Relaxed point defects in SnSiBe2As4 (C2)

Each is one defect in a periodic cell, named by the atoms that it adds and removes. Nearby atoms may have rearranged, and its site needn't be the most stable one. Unless it was free, the lattice is the bulk crystal's, which may come from another functional.

One interstitial H atom (As24Be12HSi6Sn6, charge +1), loosely relaxed in r2SCAN+rVV10:
49
Lattice="-6.1187 8.187 -0.0111 -6.1187 -8.187 -0.0111 -4.856 0 9.7304" pbc="T T T"
As -6.121 -6.536 -0.005
As -6.11 -1.079 0.001
Be -7.998 -5.498 0.596
Be -7.991 -0.045 0.603
Be -7.987 5.384 0.568
As -9.613 -1.514 1.107
As -3.494 1.21 1.11
As -9.616 3.931 1.111
Sn -11.602 -0.018 1.839
Sn -5.492 -2.751 1.855
Sn -5.501 2.688 1.86
As -7.499 -4.295 2.441
As -7.453 6.561 2.408
As -7.496 1.149 2.454
Si -3.032 -0.13 2.989
Si -9.144 -2.73 3.074
Si -9.161 2.704 3.078
As -11.023 -3.937 3.833
As -4.888 -1.257 3.895
As -11.021 1.474 3.881
Be -6.723 -5.373 4.232
Be -6.743 0.022 4.239
Be -6.772 5.466 4.245
As -8.335 -6.946 4.78
As -8.539 -1.268 4.849
As -8.554 4.173 4.85
H -9.756 -6.545 5.135
Be -10.334 5.461 5.449
Be -10.335 0.009 5.454
Be -10.588 -5.198 5.567
As -6.086 -3.965 5.839
As -12.168 -1.292 5.826
As -6.124 1.487 5.847
Si -7.933 -2.731 6.624
Si -7.973 2.72 6.644
Si -14.007 -0.121 6.698
As -9.58 -4.292 7.292
As -9.611 1.143 7.256
As -9.621 6.585 7.266
Sn -11.598 2.699 7.841
Sn -11.593 -2.758 7.89
Sn -5.474 -0.01 7.873
As -7.469 -1.518 8.594
As -13.588 1.207 8.593
As -7.485 3.941 8.604
Be -9.094 -5.518 9.12
Be -9.09 -0.047 9.102
Be -9.1 5.409 9.123
As -10.967 4.346 9.715

One interstitial H atom (As24Be12HSi6Sn6, charge -1), loosely relaxed in r2SCAN+rVV10:
49
Lattice="-6.1187 8.187 -0.0111 -6.1187 -8.187 -0.0111 -4.856 0 9.7304" pbc="T T T"
As -6.124 -6.501 0.043
As -6.088 -1.094 0.009
As -6.107 4.373 0.017
Be -7.971 -0.038 0.575
Be -7.989 5.418 0.639
Be -7.99 -5.444 0.665
As -9.592 -1.505 0.986
As -3.47 1.21 1.132
As -9.626 3.953 1.136
Sn -5.563 -2.791 1.893
Sn -11.555 -0.042 1.864
Sn -5.483 2.687 1.881
As -7.639 -4.188 2.514
As -7.491 1.14 2.461
As -7.461 6.604 2.468
Si -3.016 -0.037 3.094
Si -9.159 2.705 3.089
Si -9.501 -2.451 3.166
H -10.647 -1.464 3.48
As -11.057 -4.063 3.927
As -4.877 -1.253 3.877
As -11.01 1.503 3.894
Be -6.771 -5.403 4.209
Be -6.719 0.014 4.276
Be -6.756 5.429 4.276
As -8.526 -6.75 4.858
As -8.563 4.169 4.876
As -8.482 -1.228 4.957
Be -10.317 -5.477 5.488
Be -10.313 0.031 5.486
Be -10.349 5.478 5.454
As -6.08 -3.974 5.835
As -12.182 -1.258 5.824
As -6.07 1.472 5.862
Si -14.036 -0.028 6.624
Si -7.929 2.699 6.646
Si -7.902 -2.732 6.662
As -9.615 6.628 7.247
As -9.583 -4.296 7.273
As -9.611 1.169 7.301
Sn -11.588 -2.745 7.864
Sn -5.469 0.009 7.914
Sn -11.596 2.733 7.862
As -7.448 -1.524 8.64
As -13.587 1.222 8.584
As -7.468 3.934 8.599
Be -9.095 -5.491 9.127
Be -9.07 -0.05 9.13
Be -9.092 5.406 9.059

One interstitial H atom (As24Be12HSi6Sn6, atomic moments summing to 0.4 μB), loosely relaxed in r2SCAN+rVV10:
49
Lattice="-6.1187 8.187 -0.0111 -6.1187 -8.187 -0.0111 -4.856 0 9.7304" pbc="T T T"
As -6.123 -6.542 -0.003
As -6.122 -1.062 0.016
Be -8.007 -5.514 0.597
Be -8.002 -0.048 0.617
Be -7.988 5.371 0.553
As -9.616 -1.531 1.115
As -3.494 1.186 1.103
As -9.61 3.923 1.102
Sn -11.622 -0.03 1.846
Sn -5.506 -2.761 1.853
Sn -5.485 2.691 1.868
As -7.506 -4.319 2.447
As -7.479 6.546 2.394
As -7.485 1.15 2.453
Si -3.025 -0.112 3.011
Si -9.15 -2.751 3.085
Si -9.134 2.709 3.067
As -11.049 -3.929 3.854
As -4.89 -1.252 3.896
As -10.984 1.468 3.873
Be -6.671 -5.414 4.214
Be -6.745 0.019 4.247
Be -6.788 5.469 4.237
As -8.215 -6.984 4.732
As -8.54 -1.281 4.854
As -8.559 4.17 4.855
H -9.578 -6.198 5.128
Be -10.348 -0.006 5.455
Be -10.345 5.461 5.454
Be -10.658 -5.178 5.601
As -6.087 -3.98 5.834
As -12.19 -1.286 5.819
As -6.145 1.502 5.848
Si -7.944 -2.757 6.629
Si -14.019 -0.101 6.667
Si -7.995 2.698 6.653
As -9.597 -4.305 7.304
As -9.64 1.114 7.263
As -9.623 6.588 7.267
Sn -11.611 2.678 7.842
Sn -11.589 -2.759 7.886
Sn -5.479 -0.006 7.863
As -7.47 -1.521 8.587
As -13.609 1.194 8.596
As -7.492 3.929 8.608
Be -9.099 -5.518 9.124
Be -9.099 -0.059 9.107
Be -9.101 5.401 9.12
As -10.97 4.337 9.706
